Relaxed point defects in Ga2Mg5Se8 (P2)

Each is one defect in a periodic cell, named by the atoms that it adds and removes. Nearby atoms may have rearranged, and its site needn't be the most stable one. Unless it was free, the lattice is the bulk crystal's, which may come from another functional.

One Se vacancy (Ga8Mg20Se31, charge +2), relaxed in r2SCAN:
59
Lattice="11.9263 0 0.0022 5.9631 11.2797 0.0011 5.9448 0 11.6301" pbc="T T T"
Mg 5.946 5.711 0.029
Se 7.506 1.335 1.315
Se 1.548 1.293 1.359
Se 4.411 4.124 1.374
Se 10.394 4.113 1.403
Se 16.417 10.036 1.439
Se 7.469 7.147 1.46
Se 13.391 7.103 1.482
Se 10.484 10.204 1.465
Ga 9.326 0.44 2.508
Mg 11.527 8.32 2.651
Ga 2.972 0.037 2.925
Mg 5.915 2.666 2.9
Mg 12.003 2.671 2.922
Mg 8.904 5.632 2.912
Mg 14.896 5.623 2.923
Mg 17.949 8.66 2.964
Se 10.387 1.26 4.449
Se 7.476 4.088 4.41
Se 16.407 7.102 4.36
Se 19.352 10.186 4.373
Se 4.442 1.286 4.451
Se 13.484 4.107 4.466
Se 10.37 7.068 4.454
Ga 14.942 2.644 5.845
Ga 8.894 2.665 5.813
Mg 5.978 5.635 5.824
Mg 11.917 5.607 5.837
Mg 8.885 8.725 5.871
Mg 15.214 8.316 6.232
Se 7.493 1.205 7.093
Se 13.474 1.308 7.181
Se 10.35 4.076 7.195
Se 16.351 4.119 7.225
Se 13.346 7.071 7.34
Se 19.326 7.127 7.286
Se 10.438 10.145 7.302
Se 16.455 10.179 7.273
Ga 14.886 0.017 8.732
Mg 5.966 2.58 8.674
Mg 11.904 2.622 8.718
Mg 8.912 5.656 8.712
Ga 14.877 11.27 8.719
Mg 14.898 5.623 8.789
Mg 11.87 8.677 8.774
Mg 17.901 8.686 8.772
Se 10.33 1.302 10.243
Se 7.473 4.08 10.203
Se 10.389 7.114 10.191
Se 16.393 7.135 10.2
Se 13.354 10.174 10.17
Se 19.315 10.206 10.196
Se 16.326 1.313 10.266
Se 13.396 4.133 10.257
Ga 8.912 2.665 11.612
Ga 14.909 2.74 11.551
Mg 17.882 5.626 11.595
Mg 14.877 8.739 11.606
Mg 20.77 8.671 11.571

One Se vacancy (Ga8Mg20Se31, charge -2), relaxed in r2SCAN:
59
Lattice="11.9263 0 0.0022 5.9631 11.2797 0.0011 5.9448 0 11.6301" pbc="T T T"
Ga 3.003 2.672 0.05
Mg 6.003 5.624 0.016
Mg 8.966 8.678 0.048
Mg 15.041 8.656 0.013
Mg 11.942 5.677 0.092
Se 1.584 1.237 1.336
Se 7.42 1.29 1.308
Se 10.282 4.109 1.32
Se 4.449 4.132 1.429
Se 13.437 7.232 1.449
Se 10.483 10.145 1.436
Se 7.453 7.109 1.481
Se 16.367 10.154 1.56
Mg 11.664 2.411 2.743
Ga 3.083 0.062 2.931
Mg 5.988 2.61 2.922
Mg 14.776 5.612 2.87
Mg 9.07 5.757 2.945
Mg 17.891 8.688 2.912
Mg 12.155 8.965 2.908
Ga 14.44 10.848 2.999
Se 12.952 4.238 3.895
Se 16.399 7.043 4.334
Se 10.543 7.377 4.335
Se 19.375 10.181 4.313
Se 10.102 1.123 4.352
Se 4.501 1.266 4.429
Se 7.551 4.177 4.399
Mg 11.861 5.638 5.641
Ga 8.918 2.616 5.769
Ga 14.769 2.996 5.842
Mg 8.988 8.847 5.815
Mg 6.06 5.695 5.866
Mg 15.073 8.435 5.988
Se 10.365 4.097 7.144
Se 7.486 1.262 7.187
Se 13.387 7.005 7.22
Se 7.531 7.23 7.238
Se 13.421 1.137 7.285
Se 16.399 10.089 7.291
Se 10.493 10.155 7.373
Se 16.723 4.296 7.49
Mg 11.923 2.579 8.657
Mg 8.915 5.641 8.685
Mg 15.007 5.632 8.746
Mg 11.932 8.589 8.707
Ga 14.868 11.258 8.729
Mg 6.013 2.614 8.842
Mg 17.928 8.655 8.775
Ga 20.805 11.265 8.788
Se 10.326 1.317 10.22
Se 13.407 4.132 10.154
Se 10.473 7.043 10.161
Se 16.415 7.147 10.245
Se 13.387 10.063 10.163
Se 16.298 1.289 10.31
Se 7.529 4.142 10.316
Se 19.393 10.035 10.272
Ga 14.788 2.651 11.597

One Mg vacancy (Ga8Mg19Se32, charge -2), relaxed in r2SCAN:
59
Lattice="11.9263 0 0.0022 5.9631 11.2797 0.0011 5.9448 0 11.6301" pbc="T T T"
Ga 2.976 2.592 0.041
Mg 11.88 5.581 0.045
Mg 8.953 8.675 0.023
Mg 14.885 8.666 0.038
Ga 8.967 2.722 0.052
Se 7.502 1.3 1.347
Se 4.455 4.123 1.375
Se 10.403 4.051 1.411
Se 1.539 1.439 1.466
Se 7.448 7.103 1.463
Se 13.392 7.072 1.457
Se 10.45 10.123 1.477
Se 16.385 10.116 1.482
Ga 2.941 0.079 2.853
Mg 5.962 2.639 2.901
Mg 8.978 5.582 2.866
Mg 14.865 5.58 2.948
Mg 11.921 8.638 2.908
Mg 17.885 8.67 2.909
Ga 8.979 0.081 2.958
Se 10.391 1.438 4.339
Se 13.396 10.124 4.335
Se 19.386 10.117 4.334
Se 13.443 4.043 4.399
Se 7.463 4.122 4.436
Se 10.455 7.07 4.36
Se 16.397 7.101 4.353
Se 4.422 1.301 4.453
Ga 8.948 2.587 5.762
Ga 14.885 2.719 5.757
Mg 11.966 5.573 5.768
Mg 17.871 5.661 5.818
Mg 8.955 8.662 5.776
Mg 14.885 8.67 5.792
Se 7.494 1.298 7.206
Se 13.498 1.313 7.178
Se 10.356 4.105 7.193
Se 16.359 4.122 7.229
Se 13.381 7.099 7.256
Se 19.365 7.113 7.262
Se 10.436 10.106 7.285
Se 16.395 10.109 7.27
Ga 14.895 0.011 8.721
Mg 11.911 2.647 8.682
Mg 8.933 5.644 8.721
Mg 14.894 5.666 8.723
Mg 11.915 8.645 8.725
Mg 17.876 8.647 8.722
Ga 14.891 11.27 8.72
Mg 5.957 2.647 8.751
Se 10.367 1.303 10.222
Se 7.504 4.108 10.246
Se 13.429 4.122 10.215
Se 10.424 7.114 10.187
Se 16.407 7.104 10.19
Se 13.389 10.117 10.175
Se 19.352 10.114 10.161
Se 16.293 1.319 10.255
Mg 11.919 5.662 11.629

One Mg vacancy (Ga8Mg19Se32, charge -1, atomic moments summing to 0.6 μB), relaxed in r2SCAN:
59
Lattice="11.9263 0 0.0022 5.9631 11.2797 0.0011 5.9448 0 11.6301" pbc="T T T"
Ga 2.993 2.617 0.016
Ga 8.974 2.712 0.047
Mg 5.97 5.66 0.002
Mg 8.967 8.667 0.02
Mg 14.881 8.664 0.025
Mg 11.883 5.576 0.062
Se 7.507 1.296 1.352
Se 4.446 4.112 1.382
Se 1.552 1.419 1.452
Se 10.407 4.02 1.451
Se 7.456 7.1 1.457
Se 13.393 7.078 1.457
Se 10.453 10.132 1.474
Se 16.401 10.113 1.473
Ga 2.959 0.048 2.88
Ga 8.947 0.026 2.914
Mg 5.958 2.625 2.904
Mg 8.984 5.601 2.873
Mg 14.855 5.582 2.946
Mg 11.922 8.637 2.906
Mg 17.885 8.648 2.908
Se 10.362 1.417 4.347
Se 13.39 10.132 4.344
Se 19.368 10.12 4.337
Se 13.429 4.016 4.373
Se 7.479 4.112 4.427
Se 10.457 7.081 4.364
Se 16.394 7.09 4.352
Se 4.413 1.296 4.453
Ga 8.924 2.63 5.804
Ga 14.876 2.715 5.759
Mg 11.972 5.576 5.755
Mg 17.876 5.656 5.819
Mg 14.87 8.646 5.783
Mg 8.959 8.67 5.787
Se 7.484 1.297 7.198
Se 13.493 1.313 7.18
Se 10.364 4.11 7.197
Se 16.348 4.122 7.215
Se 16.371 10.139 7.241
Se 13.376 7.099 7.263
Se 19.365 7.117 7.255
Se 10.446 10.121 7.287
Ga 8.928 0.025 8.722
Ga 14.897 0.016 8.722
Mg 5.944 2.657 8.744
Mg 11.93 2.656 8.693
Mg 8.931 5.657 8.724
Mg 14.898 5.666 8.723
Mg 11.914 8.658 8.737
Mg 17.887 8.662 8.704
Se 10.38 1.303 10.225
Se 7.5 4.108 10.247
Se 13.444 4.124 10.233
Se 10.429 7.117 10.188
Se 16.42 7.105 10.182
Se 13.406 10.147 10.191
Se 19.346 10.126 10.158
Se 16.302 1.318 10.257

One Ga vacancy (Ga7Mg20Se32, charge -3), relaxed in r2SCAN:
59
Lattice="11.9263 0 0.0022 5.9631 11.2797 0.0011 5.9448 0 11.6301" pbc="T T T"
Ga 8.948 2.673 0.001
Mg 14.901 8.592 0.002
Mg 8.941 8.794 0.008
Mg 5.943 5.618 0.101
Se 1.581 1.329 1.429
Se 7.513 1.31 1.377
Se 4.477 4.119 1.398
Se 10.386 4.12 1.393
Se 7.47 7.163 1.437
Se 13.378 7.068 1.46
Se 10.427 10.139 1.548
Se 16.373 10.07 1.48
Mg 14.98 5.565 2.826
Ga 2.843 0.07 2.899
Mg 11.973 2.55 2.873
Mg 5.873 2.696 2.866
Mg 8.928 5.663 2.883
Mg 11.906 8.625 2.889
Mg 17.894 8.652 2.94
Ga 14.884 11.273 2.904
Se 13.381 10.092 4.342
Se 10.334 1.319 4.43
Se 7.484 4.128 4.415
Se 13.461 4.11 4.435
Se 10.451 7.074 4.374
Se 16.382 7.091 4.362
Se 19.363 10.056 4.423
Se 4.413 1.29 4.477
Ga 8.91 2.671 5.824
Ga 14.927 2.671 5.805
Mg 11.923 5.612 5.82
Mg 17.879 5.667 5.818
Mg 8.949 8.632 5.837
Mg 14.886 8.641 5.806
Se 7.5 1.294 7.154
Se 13.502 1.316 7.195
Se 10.374 4.113 7.196
Se 16.34 4.134 7.216
Se 16.39 10.069 7.229
Se 13.384 7.083 7.269
Se 19.371 7.092 7.279
Se 10.454 10.088 7.296
Mg 17.862 8.659 8.701
Ga 20.874 11.272 8.73
Ga 9.063 0.085 8.755
Mg 11.868 2.554 8.757
Mg 6.032 2.707 8.752
Mg 8.858 5.572 8.804
Mg 14.906 5.671 8.756
Mg 11.935 8.637 8.759
Se 13.405 10.153 10.108
Se 16.322 1.318 10.242
Se 10.323 1.363 10.213
Se 7.423 4.131 10.221
Se 13.453 4.121 10.242
Se 10.458 7.072 10.177
Se 16.364 7.172 10.204
Se 19.379 10.082 10.159
Mg 17.889 5.622 11.534

One interstitial Se atom (Ga8Mg20Se33, charge -2), loosely relaxed in r2SCAN:
61
Lattice="11.9263 0 0.0022 5.9631 11.2797 0.0011 5.9448 0 11.6301" pbc="T T T"
Ga 8.97 2.71 0.03
Mg 11.931 5.647 0.004
Mg 14.835 8.644 0.017
Mg 5.985 5.724 0.244
Se 4.109 3.919 1.107
Se 7.733 7.464 1.122
Se 1.383 1.152 1.327
Se 7.55 1.387 1.423
Se 10.359 4.171 1.432
Se 13.412 7.062 1.493
Se 16.356 10.024 1.505
Se 10.593 10.272 1.461
Mg 11.913 2.642 2.896
Mg 5.949 2.914 2.884
Se 5.971 5.533 2.878
Mg 8.663 5.726 2.853
Mg 15.164 5.714 2.927
Mg 5.951 8.426 2.896
Mg 11.913 8.637 2.898
Ga 8.922 11.266 2.855
Ga 14.9 11.259 2.944
Se 10.412 7.059 4.301
Se 19.393 10.029 4.294
Se 13.244 10.253 4.345
Se 4.355 1.398 4.358
Se 13.46 4.166 4.367
Se 10.506 1.164 4.455
Se 7.786 3.919 4.673
Se 16.109 7.426 4.672
Mg 5.936 5.695 5.541
Ga 14.858 2.706 5.763
Mg 11.89 5.642 5.795
Mg 8.986 8.643 5.775
Ga 9.149 2.522 5.927
Mg 14.617 8.882 5.99
Se 16.311 4.176 7.103
Se 7.55 1.242 7.183
Se 13.467 1.326 7.195
Se 7.482 7.034 7.156
Se 10.515 4.06 7.321
Se 10.449 10.108 7.301
Se 16.392 10.136 7.289
Se 13.258 7.111 7.35
Mg 5.865 2.616 8.555
Mg 17.956 8.611 8.568
Mg 8.919 5.591 8.716
Mg 14.887 5.696 8.712
Ga 14.877 11.254 8.708
Ga 20.847 11.277 8.711
Mg 11.817 8.613 8.849
Mg 11.977 2.618 8.867
Se 7.318 4.059 10.107
Se 16.516 7.117 10.074
Se 13.373 10.139 10.136
Se 19.321 10.109 10.119
Se 10.285 1.243 10.227
Se 16.299 1.329 10.223
Se 13.458 4.182 10.322
Se 10.367 7.04 10.264
Mg 15.172 8.91 11.428
Ga 8.685 2.517 11.495

One interstitial Se atom (Ga8Mg20Se33, charge -1, atomic moments summing to 0.6 μB), relaxed in r2SCAN:
61
Lattice="11.9263 0 0.0022 5.9631 11.2797 0.0011 5.9448 0 11.6301" pbc="T T T"
Ga 8.958 2.68 0.022
Mg 11.939 5.638 0.002
Mg 14.825 8.676 0.009
Mg 5.952 5.69 0.088
Se 7.68 7.47 1.082
Se 4.172 3.967 1.193
Se 1.403 1.162 1.349
Se 7.522 1.366 1.409
Se 10.37 4.143 1.411
Se 13.392 7.092 1.473
Se 16.342 10.058 1.507
Se 10.58 10.245 1.489
Se 6.198 5.763 2.707
Mg 11.901 2.625 2.917
Mg 5.981 2.894 2.865
Mg 8.806 5.695 2.862
Mg 15.056 5.727 2.905
Mg 17.832 8.526 2.932
Mg 11.922 8.638 2.924
Ga 8.923 11.275 2.877
Ga 14.874 11.268 2.951
Se 10.424 7.068 4.322
Se 19.388 10.046 4.314
Se 4.374 1.402 4.352
Se 13.449 4.148 4.373
Se 13.266 10.226 4.37
Se 10.449 1.186 4.469
Se 7.698 3.93 4.64
Se 16.118 7.327 4.64
Mg 5.965 5.705 5.599
Ga 14.873 2.7 5.766
Mg 11.88 5.615 5.806
Mg 8.989 8.656 5.789
Ga 9.058 2.506 5.935
Mg 14.632 8.818 5.991
Se 16.327 4.164 7.115
Se 7.507 1.216 7.218
Se 13.473 1.315 7.173
Se 7.486 7.053 7.171
Se 10.456 4.038 7.293
Se 10.458 10.123 7.295
Se 16.372 10.124 7.296
Se 13.249 7.088 7.355
Mg 5.869 2.627 8.606
Mg 17.956 8.62 8.583
Mg 8.908 5.587 8.711
Mg 14.885 5.675 8.699
Ga 14.868 11.248 8.736
Ga 20.846 11.278 8.703
Mg 11.955 2.592 8.821
Mg 11.817 8.617 8.832
Se 16.514 7.092 10.072
Se 19.307 10.133 10.119
Se 16.297 1.313 10.232
Se 7.364 4.052 10.156
Se 10.335 7.067 10.237
Se 13.377 10.104 10.18
Se 10.287 1.252 10.255
Se 13.458 4.142 10.286
Mg 15.258 8.926 11.384
Ga 8.726 2.533 11.564

One interstitial Mg atom (Ga8Mg21Se32, charge +2), loosely relaxed in r2SCAN:
61
Lattice="11.9263 0 0.0022 5.9631 11.2797 0.0011 5.9448 0 11.6301" pbc="T T T"
Mg 6 0.012 0.006
Mg 6.005 5.639 0.018
Mg 11.965 5.644 0.016
Ga 2.988 2.727 0.065
Mg 15.027 8.563 0.081
Se 1.599 1.271 1.352
Se 4.457 4.118 1.427
Se 10.429 4.107 1.409
Se 7.601 1.394 1.458
Se 7.458 7.083 1.481
Se 13.451 7.074 1.479
Se 10.426 9.986 1.524
Se 16.466 10.137 1.464
Mg 11.959 2.607 2.92
Mg 8.979 5.659 2.934
Mg 17.922 8.645 2.931
Ga 2.978 0.053 2.96
Mg 5.966 2.711 3.002
Mg 14.934 5.649 2.978
Mg 12.016 8.56 2.988
Ga 14.993 11.188 2.984
Se 10.473 7.1 4.396
Se 16.445 7.114 4.394
Se 13.402 10.142 4.377
Se 19.39 10.138 4.361
Se 4.458 1.272 4.463
Se 10.411 1.276 4.463
Se 7.544 4.118 4.462
Se 13.488 4.071 4.451
Ga 8.977 2.641 5.821
Ga 14.939 2.642 5.833
Mg 5.989 5.65 5.838
Mg 11.957 5.649 5.83
Mg 8.972 8.684 5.828
Mg 14.935 8.672 5.827
Se 7.54 1.272 7.177
Se 13.498 1.258 7.191
Se 10.401 4.109 7.198
Se 16.384 4.074 7.219
Se 7.482 7.097 7.265
Se 13.433 7.114 7.27
Se 10.488 10.129 7.298
Se 16.473 10.141 7.277
Mg 11.988 2.703 8.649
Ga 14.973 0.042 8.699
Mg 5.994 2.6 8.733
Mg 8.967 5.649 8.726
Mg 14.936 5.653 8.692
Mg 11.95 8.637 8.735
Mg 17.857 8.556 8.669
Ga 14.873 11.179 8.665
Se 19.447 9.979 10.132
Se 10.345 1.393 10.183
Se 13.487 4.114 10.234
Se 10.491 7.073 10.181
Se 16.424 7.08 10.189
Se 13.403 10.142 10.195
Se 16.348 1.272 10.298
Se 7.516 4.099 10.251
Ga 14.969 2.731 11.589
Mg 14.842 8.573 11.582

One interstitial Ga atom (Ga9Mg20Se32, charge +3), relaxed in r2SCAN:
61
Lattice="11.9263 0 0.0022 5.9631 11.2797 0.0011 5.9448 0 11.6301" pbc="T T T"
Mg 5.963 5.589 0.002
Mg 11.927 5.704 0.004
Ga 8.943 2.761 0.107
Mg 8.999 8.566 0.106
Se 7.537 1.276 1.327
Se 1.522 1.397 1.403
Se 4.382 4.069 1.39
Se 10.404 4.167 1.429
Se 16.452 10.036 1.44
Se 10.457 10.16 1.437
Se 7.438 7.044 1.455
Se 13.418 7.122 1.457
Ga 8.941 0.133 2.94
Mg 5.956 2.604 2.894
Mg 14.901 5.667 2.917
Mg 11.928 8.658 2.892
Mg 11.862 2.742 3.01
Mg 8.935 5.668 2.982
Mg 6.061 8.545 2.973
Ga 8.989 11.127 3
Se 13.452 10.142 4.279
Se 4.378 1.284 4.415
Se 7.477 4.078 4.427
Se 13.478 4.117 4.447
Se 10.461 7.135 4.375
Se 16.395 7.125 4.361
Se 19.305 10.148 4.397
Se 10.404 1.28 4.483
Ga 14.902 2.646 5.815
Ga 8.934 2.67 5.812
Mg 11.92 5.663 5.828
Mg 17.874 5.665 5.809
Mg 8.931 8.659 5.815
Mg 14.896 8.687 5.812
Se 7.463 1.268 7.128
Se 13.493 1.275 7.198
Se 10.39 4.077 7.203
Se 16.319 4.117 7.189
Se 10.494 10.142 7.234
Se 13.409 7.12 7.269
Se 19.339 7.131 7.261
Se 16.347 10.133 7.348
Mg 6.015 2.735 8.61
Ga 20.813 11.131 8.629
Ga 8.931 0.132 8.676
Mg 11.919 2.597 8.724
Mg 8.929 5.66 8.653
Mg 14.893 5.663 8.721
Mg 11.81 8.534 8.651
Mg 17.873 8.656 8.741
Se 16.348 1.396 10.218
Se 13.482 4.065 10.239
Se 7.46 4.161 10.204
Se 10.434 7.039 10.174
Se 16.382 7.122 10.177
Se 13.345 10.034 10.174
Se 19.343 10.165 10.191
Se 10.333 1.276 10.288
Ga 8.931 2.758 11.517
Mg 20.793 8.563 11.52
Ga 17.874 0.071 11.624

One interstitial Ga atom (Ga9Mg20Se32, charge +1), relaxed in r2SCAN:
61
Lattice="11.9263 0 0.0022 5.9631 11.2797 0.0011 5.9448 0 11.6301" pbc="T T T"
Ga 2.996 2.618 0.026
Mg 5.982 5.61 0.017
Mg 14.956 8.565 0.069
Ga 12.836 10.361 0.911
Se 1.518 1.28 1.372
Se 4.444 4.068 1.401
Se 10.417 4.124 1.392
Se 7.671 1.469 1.51
Se 13.422 6.992 1.506
Se 7.435 7.055 1.481
Se 16.455 10.129 1.466
Se 10.277 9.993 1.622
Mg 11.94 2.662 2.919
Mg 8.952 5.635 2.941
Mg 17.9 8.621 2.925
Ga 2.849 0.034 3.004
Mg 5.925 2.669 2.993
Mg 14.947 5.597 2.953
Mg 11.977 8.55 2.999
Ga 15.051 11.234 3.031
Se 10.443 7.068 4.424
Se 16.418 7.093 4.387
Se 19.281 10.113 4.436
Se 13.423 10.155 4.387
Se 4.38 1.28 4.464
Se 10.462 1.309 4.52
Se 7.514 4.094 4.476
Se 13.467 4.108 4.459
Ga 14.909 2.68 5.836
Mg 5.98 5.66 5.84
Mg 8.932 8.667 5.836
Mg 14.92 8.663 5.844
Ga 8.966 2.641 5.854
Mg 11.928 5.628 5.872
Se 7.543 1.258 7.196
Se 13.493 1.293 7.183
Se 16.369 4.102 7.223
Se 10.517 10.115 7.227
Se 10.401 4.072 7.257
Se 13.412 7.108 7.28
Se 19.383 7.088 7.3
Se 16.435 10.127 7.289
Ga 15.003 0.048 8.621
Mg 5.996 2.619 8.708
Mg 8.955 5.635 8.743
Mg 14.92 5.663 8.714
Mg 11.922 8.638 8.734
Mg 17.844 8.596 8.698
Ga 14.903 11.218 8.747
Mg 11.918 2.579 8.752
Se 19.482 10.047 10.024
Se 7.524 4.065 10.244
Se 13.466 4.099 10.218
Se 10.467 7.075 10.198
Se 16.417 7.089 10.211
Se 13.366 10.121 10.195
Se 10.374 1.234 10.304
Se 16.362 1.282 10.258
Ga 14.972 2.728 11.556
Mg 17.916 5.612 11.625
Mg 14.823 8.596 11.605

One interstitial Ga atom (Ga9Mg20Se32, charge +2, atomic moments summing to 0.7 μB), relaxed in r2SCAN:
61
Lattice="11.9263 0 0.0022 5.9631 11.2797 0.0011 5.9448 0 11.6301" pbc="T T T"
Ga 5.962 11.211 0.009
Ga 8.908 2.739 0.07
Mg 9.039 8.585 0.063
Se 7.504 1.281 1.342
Se 1.611 1.41 1.439
Se 4.425 4.12 1.385
Se 10.381 4.137 1.415
Se 7.452 7.102 1.452
Se 13.377 7.089 1.472
Se 10.473 10.154 1.454
Se 16.276 9.964 1.58
Mg 5.948 2.627 2.897
Mg 14.903 5.663 2.918
Mg 11.921 8.652 2.922
Ga 8.849 0.072 2.988
Mg 11.883 2.714 2.978
Mg 8.932 5.672 2.954
Mg 17.945 8.564 2.983
Ga 9.004 11.199 2.981
Se 10.368 1.289 4.446
Se 7.478 4.099 4.422
Se 13.469 4.117 4.444
Se 10.44 7.125 4.38
Se 16.392 7.104 4.382
Se 13.348 10.145 4.391
Se 19.331 10.155 4.364
Se 4.417 1.295 4.453
Ga 8.936 2.679 5.8
Ga 14.902 2.652 5.815
Mg 11.92 5.661 5.817
Mg 17.875 5.657 5.821
Mg 8.932 8.68 5.814
Mg 14.899 8.69 5.815
Se 7.507 1.291 7.16
Se 13.463 1.286 7.168
Se 10.385 4.093 7.198
Se 16.326 4.113 7.196
Se 16.453 10.144 7.237
Se 13.41 7.105 7.253
Se 19.358 7.122 7.254
Se 10.47 10.15 7.263
Ga 9.018 0.075 8.627
Mg 5.99 2.701 8.644
Mg 11.925 2.626 8.717
Mg 8.936 5.663 8.672
Mg 14.894 5.662 8.719
Mg 11.854 8.564 8.651
Mg 17.878 8.653 8.71
Ga 20.801 11.193 8.652
Se 13.51 9.986 10.051
Se 16.267 1.401 10.19
Se 7.485 4.129 10.212
Se 13.443 4.114 10.242
Se 10.419 7.095 10.172
Se 16.42 7.096 10.161
Se 19.326 10.154 10.177
Se 10.361 1.288 10.268
Ga 8.968 2.741 11.556
Mg 11.909 5.661 11.629
Mg 17.87 5.655 11.629
Mg 20.751 8.572 11.562

Se in place of one Mg atom (Ga8Mg19Se33, charge +2), loosely relaxed in r2SCAN:
60
Lattice="11.9263 0 0.0022 5.9631 11.2797 0.0011 5.9448 0 11.6301" pbc="T T T"
Mg 5.918 5.6 0.031
Mg 8.977 8.642 0.069
Se 1.353 1.102 1.146
Se 10.248 4.148 1.248
Se 7.527 1.272 1.327
Se 4.36 4.042 1.43
Se 7.42 7.071 1.449
Se 16.473 10.056 1.392
Se 13.361 7.116 1.497
Se 10.433 10.173 1.484
Ga 14.921 11.184 2.736
Mg 5.95 2.551 2.906
Mg 8.93 5.695 2.944
Mg 14.894 5.667 2.895
Mg 17.843 8.56 2.931
Mg 11.934 8.724 2.948
Ga 8.832 11.175 2.914
Se 11.8 2.86 3.048
Se 13.47 10.243 4.345
Se 4.318 1.246 4.388
Se 10.498 1.299 4.411
Se 7.506 4.066 4.399
Se 10.468 7.139 4.367
Se 16.351 7.075 4.417
Se 19.277 10.068 4.379
Se 13.548 4.132 4.596
Mg 5.97 5.635 5.812
Mg 8.96 8.687 5.839
Mg 14.885 8.707 5.844
Ga 14.965 2.559 5.916
Ga 8.957 2.742 5.852
Mg 11.923 5.777 5.904
Se 13.452 1.236 7.185
Se 7.56 1.312 7.182
Se 10.404 4.147 7.211
Se 16.343 4.108 7.22
Se 19.358 7.111 7.252
Se 10.485 10.156 7.299
Se 16.39 10.192 7.287
Se 13.382 7.24 7.379
Mg 5.946 2.64 8.712
Mg 11.933 2.644 8.69
Mg 8.929 5.693 8.726
Mg 14.89 5.689 8.725
Mg 17.885 8.669 8.694
Ga 20.835 11.223 8.728
Ga 8.999 0.099 8.77
Mg 11.861 8.755 8.879
Se 16.299 1.279 10.219
Se 7.476 4.119 10.228
Se 13.415 4.131 10.201
Se 10.429 7.1 10.22
Se 16.386 7.147 10.17
Se 19.321 10.118 10.182
Se 10.411 1.343 10.297
Se 13.437 10.348 10.378
Ga 14.816 2.614 11.503
Ga 8.89 2.658 11.598
Mg 17.886 5.702 11.598
Mg 20.802 8.631 11.627

Se in place of one Mg atom (Ga8Mg19Se33, charge -2), relaxed in r2SCAN:
60
Lattice="11.9263 0 0.0022 5.9631 11.2797 0.0011 5.9448 0 11.6301" pbc="T T T"
Ga 8.922 2.599 0.025
Mg 8.96 8.607 0.039
Ga 3.087 2.686 0.09
Mg 5.956 5.575 0.081
Mg 12.013 5.664 0.192
Se 13.21 7.937 0.663
Se 7.5 1.207 1.381
Se 1.596 1.275 1.367
Se 10.34 4.034 1.398
Se 4.421 4.12 1.451
Se 7.449 7.068 1.48
Se 16.596 10.233 1.545
Se 10.422 10.01 1.59
Se 13.359 6.155 2.377
Mg 5.924 2.63 2.864
Mg 11.947 2.602 2.921
Mg 8.931 5.608 2.943
Mg 11.987 8.421 2.948
Ga 14.906 11.209 2.927
Mg 17.897 8.573 3.012
Ga 8.918 11.228 2.95
Se 16.446 7.01 4.309
Se 4.422 1.266 4.445
Se 13.417 4.041 4.442
Se 13.437 10.014 4.354
Se 19.318 10.138 4.428
Se 10.337 1.285 4.466
Se 7.474 4.066 4.456
Se 10.313 7.087 4.476
Mg 15.033 8.542 5.728
Ga 8.933 2.652 5.84
Ga 14.916 2.694 5.752
Mg 11.918 5.603 5.757
Mg 17.871 5.695 5.813
Mg 8.861 8.668 5.893
Se 7.518 1.278 7.224
Se 13.51 1.334 7.16
Se 10.369 4.102 7.243
Se 16.378 4.086 7.216
Se 13.446 7.035 7.195
Se 10.497 10.093 7.246
Se 16.415 10.026 7.344
Se 19.339 7.076 7.368
Ga 14.957 0.049 8.619
Mg 12.027 8.599 8.627
Mg 11.907 2.59 8.722
Mg 14.871 5.582 8.713
Ga 14.919 11.235 8.743
Mg 6.01 2.685 8.763
Mg 8.943 5.657 8.8
Mg 17.858 8.572 8.867
Se 10.587 7.083 10.132
Se 19.435 10.199 10.073
Se 16.336 1.308 10.231
Se 16.336 6.969 10.228
Se 13.407 10.06 10.168
Se 10.368 1.264 10.269
Se 13.425 4.048 10.254
Se 7.519 4.123 10.323
Mg 21.264 8.945 11.42

Se in place of one Mg atom (Ga8Mg19Se33, charge -4), loosely relaxed in r2SCAN:
60
Lattice="11.9263 0 0.0022 5.9631 11.2797 0.0011 5.9448 0 11.6301" pbc="T T T"
Mg 5.992 5.632 0.01
Ga 3.051 2.589 0.08
Mg 8.893 8.586 0.074
Mg 11.936 5.595 0.305
Se 13.746 7.36 1.033
Se 10.032 3.944 1.143
Se 7.313 1.134 1.334
Se 4.444 4.145 1.416
Se 1.653 1.394 1.505
Se 7.444 7.033 1.538
Se 16.516 10.236 1.493
Se 10.437 9.905 1.57
Mg 14.595 5.648 2.843
Mg 5.947 2.628 2.911
Se 11.926 5.558 2.908
Mg 11.914 8.202 2.912
Mg 17.879 8.641 2.921
Ga 8.969 11.262 2.917
Ga 14.851 11.253 2.923
Mg 9.231 5.628 2.982
Se 10.249 1.383 4.326
Se 16.385 7.03 4.297
Se 13.382 9.902 4.271
Se 7.455 4.127 4.417
Se 19.248 10.225 4.353
Se 4.589 1.138 4.49
Se 13.797 3.946 4.684
Se 10.082 7.331 4.79
Mg 11.895 5.576 5.52
Ga 8.849 2.573 5.751
Mg 17.843 5.628 5.824
Mg 14.928 8.581 5.763
Ga 15.149 2.572 5.906
Mg 8.633 8.854 6.03
Se 10.3 4.089 7.103
Se 13.552 1.248 7.174
Se 13.432 6.984 7.165
Se 7.459 1.253 7.262
Se 16.388 10.036 7.315
Se 10.422 10.108 7.322
Se 16.523 4.047 7.391
Se 19.206 7.079 7.41
Mg 11.821 2.576 8.52
Mg 12.009 8.577 8.567
Mg 8.927 5.626 8.73
Mg 14.884 5.567 8.735
Ga 14.879 11.222 8.737
Ga 20.846 11.273 8.726
Mg 6.023 2.582 8.941
Mg 17.766 8.578 8.896
Se 13.244 4.041 10.075
Se 10.571 7.08 10.056
Se 19.352 10.112 10.136
Se 10.376 1.26 10.197
Se 13.372 10.039 10.159
Se 16.22 1.245 10.277
Se 16.339 6.994 10.298
Se 7.543 4.101 10.357
Mg 21.155 8.874 11.428
Ga 14.625 2.564 11.555
